Relaxed surfaces of WO5Ag4 (I-4)

Miller indices refer to the conventional cell with roughly a = 8.4 Å, c = 4.8 Å. A slab's termination, or an adsorbate's site, needn't be the most stable one. Unless it was free, the lattice is the bulk crystal's, which may come from another functional.

A (100) slab (12 Ag, 15 O and 3 W atoms), relaxed in r2SCAN+U:
30
Lattice="4.8827 0 0 0 8.3283 0 0 0 25.9829" pbc="T T F"
O 1.449 3.248 7.741
O 3.199 5.56 7.795
Ag 2.102 7.691 7.769
Ag 0.344 1.606 8.373
W 2.371 4.357 8.788
O 3.841 0.19 8.861
Ag 0.109 6.912 9.478
O 3.52 3.369 9.745
O 1.306 5.24 9.947
Ag 2.415 0.717 10.332
Ag 4.684 3.724 11.493
O 1.045 1.016 11.933
O 3.902 7.262 11.973
Ag 2.645 5.615 12.516
W 0.033 0 12.991
O 1.207 4.164 12.991
Ag 2.645 2.713 13.467
O 3.902 1.066 14.01
O 1.045 7.312 14.05
Ag 4.684 4.604 14.49
Ag 2.415 7.612 15.651
O 1.306 3.088 16.036
O 3.52 4.96 16.238
Ag 0.109 1.416 16.505
O 3.841 8.138 17.122
W 2.371 3.972 17.195
Ag 0.344 6.722 17.61
Ag 2.102 0.637 18.214
O 3.199 2.768 18.188
O 1.449 5.081 18.242

A (121) slab (16 Ag, 20 O and 4 W atoms), relaxed in r2SCAN+U with the first 13 atoms held:
40
Lattice="6.375 0 0 2.8048 8.9697 0 0 0 26.3139" pbc="T T F"
Ag 5.767 8.86 11.065
Ag 4.314 6.281 11.553
W 1.87 3.402 12.061
O 3.617 3.66 12.324
O 1.457 1.741 12.568
Ag 5.948 0.791 12.803
Ag 7.006 6.647 12.825
O 6.927 8.738 12.802
O 7.27 4.549 13.021
O 3.381 7.061 13.293
Ag 4.832 3.292 14.026
Ag 3.379 0.713 14.514
W 3.74 6.804 15.023
O 6.374 0.25 7.106
W 0.141 0.141 8.81
O 1.895 0.321 9.245
Ag 3.212 2.158 9.234
Ag 2.934 5.085 9.318
O 2.348 7.505 9.371
O 5.519 1.458 9.555
Ag 5.455 3.57 9.666
O 5.049 5.593 9.679
Ag 6.861 6.588 9.722
O 1.513 3.586 10.286
O 5.488 7.064 15.29
O 3.325 5.136 15.458
Ag 6.131 1.083 15.669
O 5.987 3.16 15.737
Ag 1.455 4.173 15.839
O 2.713 7.968 15.902
O 2.429 1.321 16.315
Ag 6.595 6.53 17.047
Ag 5.162 2.847 17.727
W 2.37 1.013 18.093
O 4.842 8.261 18.4
Ag 3.114 7.064 18.541
Ag 7.612 4.11 18.694
O 7.69 6.11 18.73
O 3.909 1.473 18.83
O 1.062 2.029 18.778

A (101) slab (24 Ag, 30 O and 6 W atoms), relaxed in r2SCAN+U with the first 22 atoms held:
60
Lattice="8.3283 0 0 0 9.6541 0 0 0 27.3765" pbc="T T F"
Ag 1.457 3.251 11.582
Ag 5.621 8.078 11.582
O 1.062 0.371 11.879
O 5.227 5.198 11.879
Ag 4.673 1.16 12.363
Ag 0.509 5.987 12.363
O 3.102 3.436 12.912
O 7.266 8.263 12.912
W 0 0 13.265
W 4.164 4.827 13.265
O 7.307 1.426 13.598
O 3.143 6.253 13.598
Ag 7.82 3.473 13.837
Ag 3.656 8.3 13.837
O 4.164 0.617 14.318
O 0 5.444 14.318
O 5.185 4.42 14.672
O 1.021 9.248 14.672
Ag 2.707 1.771 15.28
Ag 6.871 6.598 15.28
Ag 5.621 0.893 15.794
Ag 1.457 5.72 15.794
O 4.424 1.516 7.836
O 0.408 6.282 7.846
O 5.622 4.111 8.405
O 1.689 8.808 8.407
Ag 4.239 9.234 8.723
Ag 0.137 4.433 8.851
W 4.519 2.847 8.999
W 0.527 7.649 8.989
O 7.225 8.421 9.206
O 2.907 3.582 9.287
Ag 5.945 6.17 9.288
Ag 7.461 0.854 9.862
Ag 3.08 5.644 10.025
O 4.222 7.557 10.073
O 8.26 2.813 10.185
O 5.161 2.2 10.562
O 1.127 7.052 10.601
Ag 6.901 4.061 11.2
Ag 2.832 8.914 11.175
O 1.173 2.917 16.151
O 5.229 7.565 16.254
Ag 0.334 8.476 16.536
Ag 4.71 3.536 16.576
O 7.318 1.237 17.1
O 7.138 4.164 17.131
O 2.993 5.963 17.255
W 8.211 2.776 17.379
W 4.378 6.989 17.72
Ag 7.803 6.038 17.944
Ag 4.161 0.843 18.462
O 4.608 2.799 18.532
O 8.18 8.012 18.606
O 5.449 6.035 18.688
Ag 6.515 9.337 18.744
O 3.902 8.442 18.772
Ag 2.612 3.071 18.934
Ag 1.808 8.486 18.906
O 0.526 2.837 19.038

A (301) slab (20 Ag, 25 O and 5 W atoms), relaxed in r2SCAN+U with the first 20 atoms held:
50
Lattice="8.3283 0 0 4.1642 8.4251 0 0 0 27.6251" pbc="T T F"
W 8.328 4.245 11.593
O 7.266 2.863 11.983
O 4.164 5.306 12.197
Ag 11.035 6.785 12.453
Ag 0.509 0.617 12.645
O 9.391 8.117 12.621
Ag 3.656 3.357 12.765
O 9.349 4.596 13.015
Ag 5.621 6.282 13.337
O 3.143 1.466 13.581
W 4.164 0.064 14.007
O 7.266 7.108 14.396
O 8.328 1.125 14.61
Ag 6.871 2.605 14.866
O 5.227 3.937 15.034
Ag 8.837 4.862 15.058
Ag 11.984 7.602 15.179
O 5.185 0.415 15.428
Ag 1.457 2.102 15.75
O 3.143 5.71 15.995
O 7.918 4.931 7.768
O 5.248 7.987 7.779
Ag 6.668 6.481 7.975
Ag 8.929 8.336 8.102
O 7.008 1.038 8.509
Ag 6.987 3.277 8.645
Ag 9.614 5.762 8.59
W 12.321 8.184 9.026
O 11.452 6.622 9.237
O 4.147 1.138 9.8
Ag 2.743 2.601 10.108
O 9.413 3.865 10.214
Ag 4.966 4.765 10.211
O 0.645 0.218 10.531
Ag 7.714 7.669 10.573
Ag 5.631 2.049 10.935
O 7.316 5.662 11.183
W 4.166 4.297 16.441
O 3.189 2.823 16.844
O 8.201 5.557 16.97
Ag 6.711 7.025 17.243
O 5.078 8.353 17.378
Ag 7.595 3.618 17.49
Ag 4.499 0.835 17.583
O 5.2 4.713 17.776
O 6.862 1.676 17.893
Ag 9.65 6.575 18.004
W 7.985 0.42 18.608
O 11.136 7.459 19.115
O 8.783 1.061 19.983
